Relaxed structures from a DFT study of the gas-phase insertion NbF5 + SiCl2 → Nb(SiCl2F)F4

They can include metastable forms and fragments. Learned potentials proposed many of the starting structures.

A free molecule (2 Cl, 5 F, 1 Nb and 1 Si atoms, singlet), relaxed in ωB97X-D3(BJ):
9
pbc="F F F"
Nb 0.429 0.044 1.182
F -0.512 -1.567 1.128
F 2.057 -0.773 1.43
F 1.184 1.637 0.574
F -0.599 0.816 2.49
F -0.434 1.502 -1.957
Si -0.502 0.086 -1.242
Cl -2.409 -0.576 -1.409
Cl 0.787 -1.17 -2.195

The reactants' complex (2 Cl, 5 F, 1 Nb and 1 Si atoms, singlet), relaxed in ωB97X-D3(BJ):
9
pbc="F F F"
Nb 0.253 0.051 0.981
F 0.336 1.238 2.359
F 0.305 -1.55 1.868
F 2.071 0.011 0.605
F 0.17 -1.106 -0.833
F -1.589 0.015 0.814
Cl -1.881 -0.222 -2.624
Si 0.171 -0.183 -2.358
Cl 0.164 1.745 -0.811
